Relaxed surfaces of BeAl4Te7 (C2)

Miller indices refer to the conventional cell with roughly a = 13.1 Å, b = 6.0 Å, c = 9.4 Å, beta = 99.3°. A slab's termination, or an adsorbate's site, needn't be the most stable one. Unless it was free, the lattice is the bulk crystal's, which may come from another functional.

A (101) slab (12 Al, 3 Be and 21 Te atoms), relaxed in r2SCAN:
36
Lattice="6.0067 0 0 0 17.3192 0 0 0 24.6086" pbc="T T F"
Te 4.545 12.043 7.076
Te 1.664 5.123 7.628
Te 4.164 16.304 7.753
Te 1.485 9.297 8.278
Al 3.425 13.965 8.28
Al 0.455 7.054 8.745
Al 5.967 11.24 9.069
Be 3.241 0.498 9.242
Te 4.51 2.553 9.176
Al 2.971 4.623 9.793
Te 1.375 13.419 9.85
Te 4.494 6.745 10.424
Te 1.407 0.006 10.688
Te 4.436 10.653 11.204
Al 0.007 2.158 11.319
Al 2.992 12.816 11.855
Te 1.505 4.213 11.99
Be 5.985 6.156 12.304
Te 4.54 14.815 12.304
Te 1.505 8.099 12.619
Al 2.992 16.815 12.754
Al 0.007 10.153 13.29
Te 4.436 1.658 13.404
Te 1.407 12.305 13.92
Te 4.494 5.567 14.185
Al 2.971 7.689 14.816
Te 1.375 16.211 14.758
Te 4.51 9.759 15.433
Be 3.241 11.814 15.367
Al 5.967 1.071 15.539
Al 0.455 5.258 15.864
Te 1.485 3.014 16.331
Al 3.425 15.666 16.328
Te 4.164 13.327 16.856
Te 1.664 7.188 16.981
Te 4.545 0.268 17.533

A (100) slab (8 Al, 2 Be and 14 Te atoms), relaxed in r2SCAN with the first 10 atoms held:
24
Lattice="6.0067 0 0 0 9.3728 0 0 0 26.5022" pbc="T T F"
Al 0.037 1.868 10.868
Te 1.478 6.623 10.962
Te 4.511 0 11.937
Al 3.084 4.702 11.877
Te 1.517 2.8 12.842
Be 3.019 1.001 13.66
Te 4.63 5.687 13.66
Te 1.517 8.575 14.478
Te 4.511 2.002 15.384
Al 3.084 6.672 15.444
Te 1.317 6.225 6.693
Be 0.556 8.232 7.76
Te 4.331 7.62 8.043
Te 1.437 0.919 8.764
Al 0.043 5.804 8.85
Te 4.531 3.766 9.765
Al 2.987 8.579 10.002
Te 1.551 4.656 16.283
Al 0.123 0.189 16.485
Al 3.029 2.693 17.481
Te 4.491 7.642 17.521
Al 5.598 5.31 17.806
Te 1.455 0.959 18.54
Te 4.404 3.797 19.404

A (110) slab (8 Al, 2 Be and 14 Te atoms), relaxed in r2SCAN with the first 8 atoms held:
24
Lattice="7.2571 0 0 -1.2927 9.2832 0 0 0 25.057" pbc="T T F"
Te 2.284 5.994 10.733
Be 7.25 -0.001 11.006
Te 4.944 0.689 11.641
Al 1.061 3.885 11.81
Te 5.937 4.548 12.47
Al 2.313 7.899 12.587
Te -0.228 8.421 13.081
Te 2.457 3.119 13.936
Te 2.186 9.067 7.556
Te 4.697 3.7 8.256
Te 5.993 7.52 9.231
Al 3.515 1.695 9.308
Al 3.541 8.222 9.464
Te 1.003 2.046 9.951
Al 4.936 5.273 10.253
Te 3.614 7.089 14.701
Al 1.259 0.973 15.002
Te 5.97 1.526 15.491
Al 2.209 5.038 15.814
Be 3.057 9.088 15.935
Te -0.117 5.816 16.578
Al 5.647 3.814 16.685
Te 2.433 0.251 17.12
Te 3.504 4.317 17.916

A (201) slab (24 Al, 6 Be and 42 Te atoms), relaxed in r2SCAN with the first 30 atoms held:
72
Lattice="12.0134 0 0 -3.0033 12.258 0 0 0 29.2395" pbc="T T F"
Te -1.525 11.972 11.838
Te 4.482 11.972 11.838
Be 3.019 4.326 12.123
Be 9.026 4.326 12.123
Te 1.478 8.938 12.408
Te 7.485 8.938 12.408
Te 4.511 6.091 13.048
Te 10.517 6.091 13.048
Al 0.08 10.834 13.635
Al 6.087 10.834 13.635
Te 1.517 3.24 13.774
Te 7.524 3.24 13.774
Al 3.04 7.898 14.291
Al 9.047 7.898 14.291
Te 4.63 0.36 14.62
Te 10.637 0.36 14.62
Al 0.037 5.079 14.948
Al 6.044 5.079 14.948
Te -1.486 9.738 15.466
Te 4.521 9.738 15.466
Al 3.084 2.144 15.604
Al 9.09 2.144 15.604
Te 1.507 6.886 16.191
Te 7.514 6.886 16.191
Te 4.482 4.04 16.831
Te 10.488 4.04 16.831
Be 0.016 8.652 17.116
Be 6.023 8.652 17.116
Te 1.478 1.006 17.402
Te 7.485 1.006 17.402
Te 4.709 4.706 7.327
Te 10.766 4.773 7.304
Te 7.54 1.764 8.01
Te 1.672 1.924 8.086
Be 0.038 0.425 8.446
Te 1.475 11.213 8.726
Te 7.416 11.183 8.827
Al 3.531 6.199 8.985
Al 9.469 6.181 8.973
Al 6.09 3.529 9.198
Te -1.479 8.462 9.184
Al 0.005 3.704 9.277
Te 4.529 8.484 9.281
Al 3.196 0.717 10.029
Al 8.934 0.923 9.96
Te 7.522 5.431 10.504
Te 1.542 5.491 10.522
Al 2.971 10.154 10.535
Al 9.108 10.045 10.634
Te 4.57 2.609 11.226
Te 10.581 2.582 11.227
Te 1.57 10.364 18.017
Te 7.574 10.401 18.013
Al 0.107 2.94 18.606
Al 5.967 2.818 18.702
Te -1.474 7.495 18.708
Te 4.531 7.541 18.747
Al 0.191 12.254 19.21
Al 5.932 12.062 19.282
Te 7.515 4.492 19.958
Al 9.003 9.279 19.964
Al 3.099 9.445 20.044
Te 1.543 4.52 20.051
Al 0.499 6.811 20.262
Al 6.493 6.766 20.259
Te 10.422 1.807 20.412
Te 4.477 1.755 20.515
Be 0.039 0.305 20.789
Te -1.339 11.055 21.153
Te 4.543 11.216 21.234
Te 7.775 8.183 21.934
Te 1.694 8.292 21.918
